Relaxed structures from a DFT study of interstitial C in Al7BN8 (Cm)

They can include metastable forms and reference structures, such as a clean host or a free molecule. Learned potentials proposed many of the starting structures, and made any amorphous part.

A periodic cell (Al42B6CN48), relaxed in HSE06:
97
Lattice="9.7657 0 0.0055 4.8829 -9.1373 0.0027 -0.0177 0 -10.5579" pbc="T T T"
N 12.872 -6.12 -10.548
N 3.117 -0.005 -10.542
Al 4.998 -0.006 -10.528
Al 7.301 -4.548 -9.765
Al 7.358 -7.645 -9.669
Al 2.533 -4.601 -9.685
N 5.408 -4.575 -9.682
N 10.43 -4.599 -9.678
Al 2.463 -1.49 -9.656
N 5.476 -7.651 -9.646
N 10.34 -7.58 -9.63
Al 12.229 -7.59 -9.641
N 5.466 -1.561 -9.621
Al 7.353 -1.617 -9.609
N 10.349 -1.504 -9.635
N 8.176 -4.988 -8.031
Al 4.947 -7.592 -7.87
Al 9.816 -7.637 -7.856
Al 10.053 -4.659 -7.885
Al 4.945 -4.538 -7.87
C 7.513 -3.815 -7.949
Al 4.899 -1.477 -7.851
Al 9.821 -1.516 -7.853
N 7.898 -7.851 -7.804
N 12.807 -7.44 -7.789
N 3.015 -4.68 -7.802
N 7.911 -1.49 -7.756
N 2.988 -1.401 -7.8
N 5.691 -9.131 -7.014
N 10.404 -9.122 -6.978
Al 12.242 -9.041 -6.952
N 10.646 -6.152 -6.984
N 5.559 -6.064 -7.012
B 12.241 -6.116 -6.978
N 10.373 -3.072 -7.013
Al 2.474 -3.038 -6.976
B 2.435 -0.028 -7.022
Al 7.379 -6.29 -6.949
N 5.595 -2.96 -6.944
B 7.254 -2.775 -6.858
N 12.751 -6.078 -5.393
N 7.825 -2.966 -5.35
N 2.957 0 -5.402
Al 4.99 -9.124 -5.261
Al 9.736 -9.124 -5.265
Al 4.877 -6.072 -5.285
N 8.002 -6.092 -5.252
Al 9.885 -6.09 -5.253
Al 9.728 -3.032 -5.282
N 12.878 -9.098 -5.233
N 3.079 -3.034 -5.242
Al 4.946 -3.015 -5.208
N 5.485 -7.577 -4.368
Al 7.363 -7.588 -4.352
N 5.473 -4.575 -4.361
Al 7.351 -4.578 -4.385
Al 2.469 -4.531 -4.362
N 10.351 -4.534 -4.369
Al 2.462 -1.54 -4.359
N 10.35 -1.536 -4.361
N 10.366 -7.628 -4.347
Al 12.248 -7.62 -4.342
N 5.465 -1.47 -4.331
Al 7.347 -1.433 -4.325
Al 4.938 -7.627 -2.589
Al 9.826 -7.603 -2.571
N 7.902 -4.692 -2.554
Al 4.947 -4.559 -2.579
Al 9.817 -4.576 -2.587
Al 4.934 -1.522 -2.561
Al 9.824 -1.505 -2.577
N 12.79 -7.738 -2.506
N 7.907 -7.498 -2.53
N 3.026 -4.435 -2.522
N 3.019 -1.651 -2.521
N 7.906 -1.361 -2.505
N 5.695 -6.1 -1.761
N 10.59 -3.042 -1.754
N 5.53 -9.133 -1.715
N 10.581 -9.131 -1.721
B 7.329 -6.114 -1.742
N 10.41 -6.085 -1.725
Al 12.248 -6.089 -1.705
B 2.444 -3.038 -1.736
N 5.538 -3.041 -1.723
Al 7.38 -3.034 -1.738
Al 2.487 -0.003 -1.704
B 7.327 -0.005 -1.699
N 7.837 -6.108 -0.211
N 2.975 -3.031 -0.148
N 7.837 -0.018 -0.107
Al 4.99 -6.125 -0.01
Al 9.742 -6.08 -0.01
N 8.05 -3.052 -0.04
Al 9.916 -3.054 0.005
Al 4.865 -3.042 -0.013
Al 9.736 -0.012 0.002

A periodic cell (Al42B6CN48, charge -1, net moment 1 μB), relaxed in HSE06:
97
Lattice="9.7657 0 0.0055 4.8829 -9.1373 0.0027 -0.0177 0 -10.5579" pbc="T T T"
Al 9.87 -9.131 -10.522
N 8.004 -3.074 -10.531
Al 9.89 -3.064 -10.537
N 3.108 -0.003 -10.546
N 5.374 -4.571 -9.756
N 5.48 -7.65 -9.653
Al 7.362 -7.643 -9.659
Al 2.598 -4.601 -9.665
Al 7.282 -4.594 -9.707
N 10.494 -4.59 -9.703
Al 2.455 -1.49 -9.657
N 10.329 -7.569 -9.627
Al 12.22 -7.584 -9.632
Al 7.346 -1.592 -9.601
N 5.459 -1.547 -9.62
N 10.34 -1.503 -9.64
N 8.3 -5.079 -8.102
Al 4.94 -7.603 -7.875
Al 10.072 -4.65 -7.912
Al 5.204 -4.482 -7.874
Al 9.803 -1.54 -7.854
N 7.883 -7.873 -7.796
Al 9.802 -7.593 -7.848
N 12.809 -7.458 -7.797
N 3.074 -4.688 -7.794
C 7.305 -4.085 -7.782
N 7.897 -1.523 -7.766
N 2.975 -1.402 -7.809
Al 4.876 -1.434 -7.846
N 10.397 -9.081 -6.982
Al 12.237 -9.061 -6.961
Al 7.379 -6.251 -6.994
N 5.545 -6.114 -7.003
N 10.684 -6.133 -6.986
B 12.27 -6.095 -6.992
Al 2.508 -3.062 -6.984
N 10.396 -3.073 -7.012
N 0.794 -0.012 -7.024
B 2.422 -0.034 -7.037
N 5.559 -2.841 -6.894
B 7.213 -2.834 -6.874
N 12.758 -6.076 -5.378
N 2.955 -0.003 -5.4
Al 4.986 -9.122 -5.27
Al 9.735 -9.116 -5.269
Al 4.877 -6.068 -5.296
N 8.009 -6.082 -5.275
Al 9.893 -6.078 -5.271
N 7.83 -2.96 -5.335
Al 9.729 -3.032 -5.292
N 12.873 -9.102 -5.234
N 3.069 -3.029 -5.228
Al 4.931 -2.99 -5.194
N 5.485 -7.577 -4.372
Al 7.364 -7.578 -4.376
Al 12.245 -7.617 -4.351
N 5.474 -4.565 -4.368
Al 7.354 -4.57 -4.398
Al 2.471 -4.53 -4.36
N 10.353 -4.531 -4.365
Al 2.452 -1.534 -4.36
N 10.342 -1.531 -4.359
N 10.363 -7.617 -4.35
N 5.463 -1.448 -4.313
Al 7.345 -1.438 -4.319
Al 4.936 -7.627 -2.6
Al 9.822 -7.595 -2.576
Al 4.95 -4.553 -2.583
Al 9.814 -4.573 -2.589
Al 4.93 -1.509 -2.557
Al 9.818 -1.504 -2.577
N 12.785 -7.74 -2.51
N 7.906 -7.497 -2.545
N 7.899 -4.689 -2.549
N 3.025 -4.433 -2.517
N 3.012 -1.645 -2.519
N 7.903 -1.367 -2.486
N 5.693 -6.104 -1.777
N 5.524 -9.13 -1.717
Al 7.365 -9.131 -1.706
N 10.576 -9.12 -1.715
B 7.326 -6.113 -1.745
N 10.404 -6.082 -1.725
Al 12.241 -6.087 -1.703
B 2.441 -3.032 -1.723
N 5.539 -3.028 -1.735
Al 7.379 -3.044 -1.702
N 10.575 -3.037 -1.748
B 7.324 0 -1.695
N 7.834 -6.115 -0.221
N 2.978 -3.016 -0.158
N 7.834 -0.013 -0.106
Al 4.983 -6.132 -0.027
Al 9.744 -6.059 0.001
N 12.888 -6.135 0.002
Al 4.864 -3.028 -0.027
Al 9.736 -0.009 0.002

A periodic cell (Al42B6CN48, charge -2), relaxed in HSE06:
97
Lattice="9.7657 0 0.0055 4.8829 -9.1373 0.0027 -0.0177 0 -10.5579" pbc="T T T"
N 8.016 -9.115 -10.501
Al 9.887 -9.115 -10.504
Al 4.986 -6.105 -10.525
Al 9.733 -6.054 -10.509
N 12.885 -6.089 -10.517
Al 4.877 -3.028 -10.545
N 8.009 -3.034 -10.541
Al 9.907 -3.039 -10.52
Al 9.741 -0.001 -10.532
Al 7.329 -4.612 -9.836
Al 7.396 -1.481 -9.681
N 10.445 -1.49 -9.682
N 5.486 -7.635 -9.612
Al 7.381 -7.613 -9.577
N 10.362 -7.569 -9.603
Al 12.254 -7.578 -9.602
Al 2.515 -4.578 -9.63
N 10.434 -4.56 -9.639
N 5.466 -4.536 -9.637
Al 2.532 -1.489 -9.628
N 5.504 -1.541 -9.619
N 8.064 -5.212 -8.331
N 8.106 -1.09 -8.084
Al 9.867 -1.455 -7.906
Al 4.939 -7.621 -7.83
Al 9.811 -7.593 -7.821
N 12.796 -7.352 -7.754
N 3.055 -4.661 -7.784
Al 4.965 -4.596 -7.828
Al 9.849 -4.57 -7.822
Al 5.008 -1.501 -7.817
N 3.094 -1.418 -7.79
N 7.912 -7.878 -7.717
C 8.063 -4.286 -7.12
N 5.751 -9.128 -6.986
N 10.433 -9.109 -6.957
Al 12.276 -9.012 -6.992
N 5.539 -6.111 -6.966
N 10.633 -6.091 -6.982
B 12.228 -6.067 -6.99
Al 2.519 -3.022 -6.97
N 10.477 -2.961 -7.035
B 2.476 -0.022 -6.982
Al 7.387 -6.203 -6.921
N 5.643 -3.059 -6.902
B 7.118 -3.356 -6.542
N 12.75 -6.068 -5.362
Al 9.642 -3.101 -5.388
N 2.97 -0.056 -5.356
Al 9.741 -9.121 -5.253
Al 4.872 -6.106 -5.256
Al 9.843 -6.076 -5.267
Al 0.106 -0.033 -5.265
N 12.875 -9.107 -5.241
N 7.985 -6.215 -5.153
N 3.098 -3.057 -5.214
Al 4.95 -3.041 -5.161
N 7.742 -2.985 -5.143
Al 12.245 -7.612 -4.36
Al 2.448 -4.541 -4.354
N 10.335 -4.538 -4.361
N 10.321 -1.591 -4.365
Al 7.34 -7.671 -4.319
N 5.465 -7.625 -4.339
N 10.373 -7.622 -4.339
Al 7.359 -4.664 -4.337
N 5.469 -4.614 -4.322
Al 2.435 -1.582 -4.347
N 5.445 -1.468 -4.308
Al 7.325 -1.411 -4.291
Al 4.927 -7.636 -2.569
Al 9.823 -7.594 -2.564
Al 4.941 -4.568 -2.554
Al 9.82 -4.581 -2.577
Al 9.824 -1.514 -2.58
N 12.781 -7.717 -2.519
N 7.905 -7.533 -2.508
N 7.905 -4.721 -2.503
N 3.02 -4.433 -2.503
N 3.008 -1.661 -2.491
Al 4.924 -1.517 -2.542
N 7.905 -1.349 -2.485
N 10.572 -9.122 -1.713
B 12.225 -9.102 -1.701
N 5.685 -6.109 -1.731
B 7.348 -6.148 -1.729
N 10.412 -6.084 -1.691
Al 12.249 -6.083 -1.678
B 2.451 -3.04 -1.709
N 5.545 -3.042 -1.71
Al 7.39 -3.033 -1.721
N 10.582 -3.047 -1.733
N 0.648 -0.002 -1.709
Al 2.486 -0.007 -1.659
N 12.737 -9.083 -0.193
N 7.851 -6.151 -0.248
N 3.013 -3.035 -0.133

A periodic cell (Al42B6CN48, net moment 2 μB), relaxed in HSE06:
97
Lattice="9.7657 0 0.0055 4.8829 -9.1373 0.0027 -0.0177 0 -10.5579" pbc="T T T"
N 3.111 -0.008 -10.554
Al 9.871 -9.133 -10.527
N 8.007 -3.061 -10.529
Al 9.893 -3.05 -10.55
Al 7.344 -4.615 -9.801
Al 7.359 -7.663 -9.664
Al 2.559 -4.592 -9.683
N 5.471 -4.555 -9.658
N 10.465 -4.593 -9.716
Al 2.459 -1.49 -9.658
N 5.48 -7.644 -9.647
N 10.341 -7.571 -9.633
Al 12.232 -7.573 -9.634
Al 7.347 -1.567 -9.612
N 5.465 -1.54 -9.619
N 10.342 -1.5 -9.64
N 8.242 -5.085 -8.141
Al 4.935 -7.607 -7.872
Al 9.806 -7.619 -7.856
Al 10.075 -4.656 -7.93
Al 9.794 -1.536 -7.859
Al 4.872 -1.44 -7.853
N 7.884 -7.872 -7.802
N 12.801 -7.448 -7.79
N 3.044 -4.676 -7.805
Al 5.012 -4.516 -7.834
N 7.878 -1.525 -7.761
N 2.969 -1.403 -7.804
C 7.448 -4.093 -7.662
N 10.393 -9.098 -6.976
Al 12.23 -9.055 -6.953
Al 7.351 -6.288 -6.979
N 5.528 -6.096 -7.006
N 10.648 -6.137 -6.992
B 12.242 -6.111 -6.983
N 10.364 -3.083 -7.023
Al 2.472 -3.045 -6.98
N 0.786 -0.012 -7.021
B 2.418 -0.036 -7.035
N 5.557 -2.888 -6.93
B 7.196 -2.796 -6.879
N 12.748 -6.075 -5.393
N 2.951 -0.003 -5.405
Al 4.987 -9.121 -5.261
Al 9.73 -9.117 -5.264
Al 4.872 -6.073 -5.28
N 8.007 -6.077 -5.285
Al 9.889 -6.08 -5.262
Al 9.718 -3.028 -5.289
N 7.813 -2.945 -5.338
N 12.874 -9.097 -5.232
N 3.068 -3.029 -5.241
Al 4.933 -2.995 -5.2
N 5.487 -7.574 -4.367
Al 7.366 -7.578 -4.376
N 10.366 -7.62 -4.355
N 5.47 -4.566 -4.368
Al 7.349 -4.567 -4.4
Al 2.466 -4.527 -4.364
N 10.348 -4.526 -4.371
Al 2.455 -1.536 -4.359
N 10.344 -1.534 -4.363
Al 12.247 -7.616 -4.345
N 5.462 -1.456 -4.319
Al 7.343 -1.425 -4.31
Al 4.943 -7.622 -2.591
Al 9.831 -7.598 -2.583
N 7.907 -4.688 -2.552
Al 4.953 -4.55 -2.582
Al 9.824 -4.572 -2.591
Al 4.936 -1.518 -2.554
Al 9.827 -1.499 -2.579
N 12.794 -7.738 -2.505
N 7.912 -7.489 -2.55
N 3.031 -4.426 -2.522
N 3.019 -1.649 -2.519
N 7.91 -1.364 -2.483
N 5.7 -6.093 -1.757
B 7.337 -6.118 -1.758
N 10.584 -3.035 -1.75
N 5.531 -9.127 -1.716
Al 7.369 -9.132 -1.715
N 10.58 -9.122 -1.717
B 12.21 -9.129 -1.695
N 10.422 -6.084 -1.736
Al 12.259 -6.082 -1.71
B 2.452 -3.031 -1.734
N 5.543 -3.036 -1.714
Al 7.383 -3.036 -1.712
N 7.859 -6.138 -0.23
N 2.993 -3.026 -0.146
N 7.84 -0.001 -0.105
Al 5.008 -6.109 0.001
Al 9.767 -6.081 -0.024
N 12.91 -6.11 0.007
Al 4.886 -3.031 0
Al 9.742 -0.003 -0.001

A periodic cell (Al42B6CN48, charge +4), relaxed in DD-RSH-CAM:
97
Lattice="9.7657 0 0.0055 4.8829 -9.1373 0.0027 -0.0177 0 -10.5579" pbc="T T T"
Al 9.927 -9.136 -10.543
Al 9.966 -6.094 -10.531
Al 9.928 -3.051 -10.543
N 8.054 -6.094 -10.105
Al 7.306 -7.811 -9.728
N 10.492 -7.611 -9.655
Al 12.348 -7.592 -9.666
Al 2.582 -4.596 -9.671
N 10.492 -4.577 -9.655
Al 7.306 -4.378 -9.727
Al 2.462 -1.529 -9.652
N 5.495 -7.657 -9.641
N 5.494 -4.532 -9.641
N 5.47 -1.547 -9.616
Al 7.345 -1.522 -9.65
N 10.352 -1.502 -9.613
C 8.194 -6.094 -8.766
N 8.133 -7.258 -8.087
N 8.135 -4.93 -8.087
Al 10.064 -7.583 -7.885
Al 10.063 -4.605 -7.885
Al 9.801 -1.58 -7.853
Al 4.918 -1.472 -7.856
Al 4.976 -7.623 -7.844
N 12.844 -7.493 -7.789
N 3.079 -4.697 -7.792
Al 4.977 -4.567 -7.845
N 7.865 -1.641 -7.732
N 2.982 -1.41 -7.734
N 10.403 -9.114 -6.993
N 5.553 -6.095 -6.983
N 10.691 -6.094 -6.986
Al 2.488 -3.114 -6.952
N 10.403 -3.075 -6.994
N 5.726 -2.978 -6.973
N 0.843 -0.075 -6.976
Al 12.255 -9.074 -6.947
B 12.278 -6.091 -6.949
Al 7.333 -6.093 -6.817
B 7.173 -2.602 -6.755
B 2.291 -0.447 -6.758
N 12.75 -6.093 -5.382
N 7.824 -2.975 -5.429
N 2.941 -0.075 -5.43
Al 4.856 -6.095 -5.255
Al 9.751 -3.038 -5.277
Al 4.868 -0.013 -5.279
N 12.872 -9.125 -5.237
N 8.03 -6.093 -5.206
Al 9.919 -6.094 -5.249
N 3.107 -3.063 -5.242
Al 4.964 -3.038 -5.213
Al 0.081 -0.013 -5.216
N 10.346 -7.65 -4.36
N 5.487 -7.6 -4.366
Al 7.346 -7.627 -4.408
Al 12.234 -7.641 -4.352
N 5.486 -4.589 -4.367
Al 7.345 -4.56 -4.407
Al 2.468 -4.547 -4.356
N 10.345 -4.538 -4.361
Al 2.46 -1.62 -4.31
N 10.356 -1.558 -4.346
N 5.473 -1.493 -4.348
Al 7.343 -1.432 -4.307
Al 4.927 -7.664 -2.593
Al 9.842 -7.6 -2.583
N 7.882 -7.444 -2.559
N 7.883 -4.744 -2.558
Al 9.843 -4.589 -2.584
Al 4.927 -4.525 -2.593
Al 4.947 -1.528 -2.569
Al 9.83 -1.524 -2.567
N 12.79 -7.751 -2.517
N 3.025 -4.438 -2.522
N 3.032 -1.661 -2.514
N 7.915 -1.393 -2.513
B 7.21 -6.094 -2.22
N 5.758 -6.095 -1.803
N 10.587 -9.132 -1.74
B 12.217 -9.127 -1.719
N 10.42 -6.094 -1.72
Al 12.276 -6.093 -1.713
B 2.451 -3.056 -1.724
N 10.586 -3.056 -1.74
N 5.546 -3.044 -1.716
Al 7.37 -3.026 -1.721
N 0.664 -0.007 -1.72
Al 2.488 -0.026 -1.724
N 2.996 -3.039 -0.131
N 7.878 -0.011 -0.129
Al 5.054 -6.095 -0.006
N 12.966 -6.093 -0.004
Al 4.87 -3.017 -0.018
N 8.052 -2.996 -0.001
N 3.169 -0.056 -0.004
Al 9.752 -0.034 -0.016

A periodic cell (Al42B6CN48, charge +3, net moment 1 μB), relaxed in DD-RSH-CAM:
97
Lattice="9.7657 0 0.0055 4.8829 -9.1373 0.0027 -0.0177 0 -10.5579" pbc="T T T"
N 3.137 -0.032 -10.551
Al 9.917 -9.132 -10.538
Al 9.925 -6.094 -10.498
Al 9.916 -3.057 -10.538
N 8.019 -3.019 -10.548
N 8.057 -6.094 -10.146
Al 7.32 -7.755 -9.692
N 10.512 -7.629 -9.664
Al 12.351 -7.594 -9.662
Al 2.585 -4.594 -9.668
N 10.511 -4.559 -9.664
Al 7.32 -4.433 -9.692
Al 2.46 -1.516 -9.653
Al 7.343 -1.534 -9.65
N 5.492 -7.66 -9.641
N 5.491 -4.529 -9.641
N 5.466 -1.547 -9.617
N 10.348 -1.504 -9.615
C 8.422 -6.095 -8.761
N 8.128 -7.305 -8.054
N 8.129 -4.885 -8.054
Al 10.011 -7.562 -7.902
Al 10.011 -4.626 -7.902
Al 9.8 -1.59 -7.853
Al 4.916 -1.461 -7.855
Al 4.985 -7.623 -7.846
N 12.857 -7.493 -7.786
N 3.091 -4.696 -7.791
Al 4.985 -4.567 -7.846
N 7.864 -1.636 -7.732
N 2.98 -1.413 -7.735
N 10.404 -9.102 -6.998
Al 12.247 -9.064 -6.953
N 5.547 -6.095 -6.981
N 10.703 -6.095 -6.979
Al 2.482 -3.123 -6.959
N 10.403 -3.086 -6.998
N 5.72 -2.969 -6.972
N 0.838 -0.083 -6.973
Al 7.339 -6.095 -6.879
B 12.273 -6.092 -6.949
B 7.173 -2.606 -6.762
B 2.291 -0.443 -6.765
N 12.753 -6.093 -5.372
N 7.821 -2.971 -5.428
N 2.939 -0.079 -5.429
Al 4.859 -6.094 -5.261
Al 9.908 -6.094 -5.262
Al 9.75 -3.044 -5.285
Al 4.867 -0.008 -5.287
N 12.866 -9.125 -5.236
N 8.016 -6.093 -5.233
N 3.1 -3.063 -5.241
Al 4.959 -3.036 -5.217
Al 0.076 -0.015 -5.219
N 5.484 -7.603 -4.369
Al 7.345 -7.621 -4.423
N 10.341 -7.647 -4.358
N 5.484 -4.586 -4.369
Al 7.344 -4.566 -4.423
Al 2.464 -4.549 -4.354
N 10.341 -4.542 -4.358
Al 12.23 -7.639 -4.35
Al 2.457 -1.616 -4.31
N 10.35 -1.561 -4.346
N 5.468 -1.49 -4.349
Al 7.34 -1.435 -4.307
Al 4.925 -7.663 -2.595
Al 9.842 -7.592 -2.577
N 7.881 -7.441 -2.569
N 7.881 -4.745 -2.568
Al 9.842 -4.596 -2.577
Al 4.925 -4.527 -2.595
Al 4.945 -1.526 -2.569
Al 9.827 -1.526 -2.566
N 12.789 -7.75 -2.515
N 3.023 -4.437 -2.519
N 3.03 -1.65 -2.513
N 7.913 -1.4 -2.511
B 7.211 -6.094 -2.217
N 5.754 -6.095 -1.81
N 10.583 -9.134 -1.739
B 12.215 -9.133 -1.711
N 10.42 -6.094 -1.704
Al 12.269 -6.094 -1.7
B 2.449 -3.053 -1.716
N 10.583 -3.054 -1.738
N 5.543 -3.045 -1.72
Al 7.369 -3.039 -1.712
N 0.66 -0.006 -1.722
Al 2.486 -0.011 -1.715
N 3.001 -3.03 -0.136
N 7.883 -0.02 -0.134
Al 5.066 -6.095 -0.001
N 12.976 -6.094 -0.002
Al 4.875 -3.021 -0.015
Al 9.758 -0.03 -0.012

A periodic cell (Al42B6CN48, charge +2), relaxed in DD-RSH-CAM:
97
Lattice="9.7657 0 0.0055 4.8829 -9.1373 0.0027 -0.0177 0 -10.5579" pbc="T T T"
Al 4.854 -3.059 -10.554
Al 4.968 -6.128 -10.498
Al 9.746 -6.117 -10.548
N 12.87 -6.116 -10.531
Al 9.847 -3.056 -10.499
N 3.104 -0.02 -10.502
Al 4.987 -0.015 -10.529
Al 9.726 -0.019 -10.539
Al 2.456 -4.62 -9.659
N 5.467 -7.671 -9.617
Al 7.341 -7.71 -9.567
N 10.354 -7.609 -9.635
Al 12.23 -7.613 -9.638
N 5.457 -4.56 -9.65
Al 7.332 -4.568 -9.636
N 10.345 -4.606 -9.648
N 5.478 -1.569 -9.648
Al 7.354 -1.558 -9.624
Al 2.453 -1.461 -9.568
N 10.342 -1.514 -9.614
Al 4.937 -4.593 -7.864
Al 9.829 -4.579 -7.858
Al 4.943 -1.522 -7.86
N 7.913 -7.792 -7.761
Al 9.833 -7.652 -7.849
Al 4.931 -7.629 -7.848
N 12.781 -7.515 -7.823
N 3.02 -4.703 -7.83
N 7.906 -4.463 -7.817
N 7.9 -1.663 -7.817
Al 9.817 -1.548 -7.839
N 3.025 -1.396 -7.773
B 12.214 -6.156 -7.036
N 5.551 -6.108 -7.017
Al 7.386 -6.136 -7.014
N 10.575 -6.116 -7.021
Al 2.486 -3.054 -7.003
N 5.7 -3.055 -7.029
N 10.417 -3.063 -7.002
B 7.33 -3.009 -7.046
N 0.814 -0.019 -7.004
B 2.441 -0.019 -6.973
N 5.533 -0.022 -6.989
Al 7.367 -0.012 -6.988
N 12.762 -6.179 -5.517
N 7.866 -2.993 -5.495
N 2.961 -0.017 -5.37
Al 4.878 -6.143 -5.318
N 8.009 -6.095 -5.253
Al 9.904 -6.094 -5.251
Al 9.779 -3.06 -5.285
N 3.132 -3.049 -5.274
Al 4.984 -3.031 -5.284
Al 0.118 -0.022 -5.262
Al 4.859 -0.006 -5.281
N 8.008 -0.013 -5.269
Al 7.28 -4.532 -4.723
Al 2.579 -4.647 -4.579
Al 12.244 -7.668 -4.386
N 5.479 -7.608 -4.35
Al 7.353 -7.603 -4.362
N 5.48 -4.608 -4.395
N 10.466 -4.542 -4.398
Al 2.467 -1.582 -4.363
N 5.467 -1.509 -4.35
Al 7.349 -1.478 -4.398
N 10.359 -7.645 -4.349
N 10.359 -1.569 -4.337
N 8.059 -4.179 -2.858
N 2.998 -4.851 -2.762
Al 4.922 -7.688 -2.586
Al 9.844 -7.612 -2.572
Al 4.876 -4.646 -2.62
Al 10.791 -4.516 -2.597
Al 4.93 -1.538 -2.581
Al 9.805 -1.496 -2.583
N 12.783 -7.86 -2.526
N 7.902 -7.572 -2.48
N 7.894 -1.342 -2.536
N 3.021 -1.645 -2.445
C 7.828 -5.152 -2.271
N 5.489 -3.102 -1.75
Al 12.3 -6.299 -1.687
N 5.672 -6.182 -1.7
N 10.428 -6.084 -1.71
N 10.683 -2.925 -1.653
N 0.647 -0.022 -1.701
N 5.689 -0.022 -1.734
B 7.334 -0.007 -1.748
Al 7.269 -2.771 -1.625
Al 2.473 -0.005 -1.649
B 7.252 -6.406 -1.536
B 2.377 -2.61 -1.456
N 2.972 -2.982 -0.112
N 7.85 -0.027 -0.129
N 7.838 -6.19 -0.05
N 7.987 -3.073 -0.002

A periodic cell (Al42B6CN48, charge +1, net moment 1 μB), relaxed in DD-RSH-CAM:
97
Lattice="9.7657 0 0.0055 4.8829 -9.1373 0.0027 -0.0177 0 -10.5579" pbc="T T T"
Al 9.743 -6.099 -10.551
Al 5.014 -6.111 -10.529
N 12.901 -6.109 -10.53
N 7.978 -3.057 -10.533
N 3.112 -0.009 -10.495
Al 4.991 -0.007 -10.529
Al 2.41 -1.559 -9.763
Al 12.257 -7.599 -9.662
Al 2.475 -4.629 -9.655
Al 7.32 -1.567 -9.672
N 10.309 -1.548 -9.673
N 5.506 -7.66 -9.614
Al 7.389 -7.651 -9.58
N 10.379 -7.596 -9.637
N 5.466 -4.555 -9.631
N 10.356 -4.608 -9.625
Al 7.343 -4.536 -9.64
N 5.444 -1.564 -9.639
Al 4.914 -7.641 -7.875
Al 4.941 -4.619 -7.856
Al 9.807 -4.593 -7.853
N 2.886 -1.656 -7.937
Al 9.681 -1.696 -7.934
Al 4.912 -1.558 -7.871
Al 9.98 -7.558 -7.845
N 12.776 -7.529 -7.794
N 3.034 -4.766 -7.798
N 7.885 -4.377 -7.79
N 7.818 -1.681 -7.814
N 8.097 -7.459 -7.69
C 2.118 -0.484 -7.486
N 0.695 -0.219 -7.125
N 5.55 -6.142 -6.992
N 10.639 -6.067 -6.973
B 12.236 -6.077 -6.974
Al 2.433 -3.192 -6.969
N 5.663 -3.069 -7.011
N 10.373 -3.101 -6.988
B 7.293 -3.033 -7.019
N 5.475 -0.021 -6.997
Al 7.348 -0.034 -6.986
Al 7.379 -5.933 -6.906
B 7.794 -8.592 -6.753
N 12.773 -6.069 -5.392
N 7.848 -3.013 -5.387
N 12.89 -9.126 -5.265
N 7.985 -8.926 -5.292
Al 4.891 -6.087 -5.27
N 3.124 -3.007 -5.273
Al 5.005 -3.035 -5.252
Al 9.75 -3.037 -5.265
Al 0.118 -0.022 -5.267
Al 9.864 -9.086 -5.21
Al 9.913 -6.059 -5.227
N 8.028 -6.011 -5.199
N 5.51 -7.601 -4.367
Al 12.3 -7.618 -4.353
N 5.494 -4.582 -4.351
Al 2.506 -4.509 -4.354
Al 2.52 -1.507 -4.372
Al 7.38 -1.477 -4.351
N 10.409 -1.529 -4.364
N 10.434 -7.588 -4.323
Al 7.39 -7.461 -4.263
Al 7.374 -4.54 -4.321
N 10.394 -4.516 -4.343
N 5.496 -1.487 -4.346
Al 4.965 -7.632 -2.571
Al 9.871 -7.588 -2.551
Al 4.966 -4.557 -2.569
Al 9.846 -4.58 -2.573
Al 4.958 -1.528 -2.567
Al 9.864 -1.506 -2.576
N 12.822 -7.742 -2.509
N 7.942 -7.449 -2.459
N 7.929 -4.684 -2.489
N 3.048 -4.437 -2.525
N 3.046 -1.62 -2.528
N 7.936 -1.387 -2.516
N 5.56 -9.135 -1.706
Al 7.397 -9.115 -1.68
N 10.599 -9.134 -1.723
N 5.72 -6.095 -1.728
B 7.349 -6.09 -1.68
N 10.443 -6.078 -1.695
Al 12.281 -6.09 -1.696
B 2.456 -3.077 -1.729
N 10.596 -3.051 -1.745
N 5.547 -3.041 -1.716
Al 7.383 -3.038 -1.699
B 7.349 0 -1.716
N 2.97 -3.087 -0.175
N 7.863 -6.098 -0.084
N 7.861 -0.012 -0.126
Al 4.867 -3.066 -0.013
Al 9.866 -3.086 -0.009
Al 9.76 -0.015 0.003
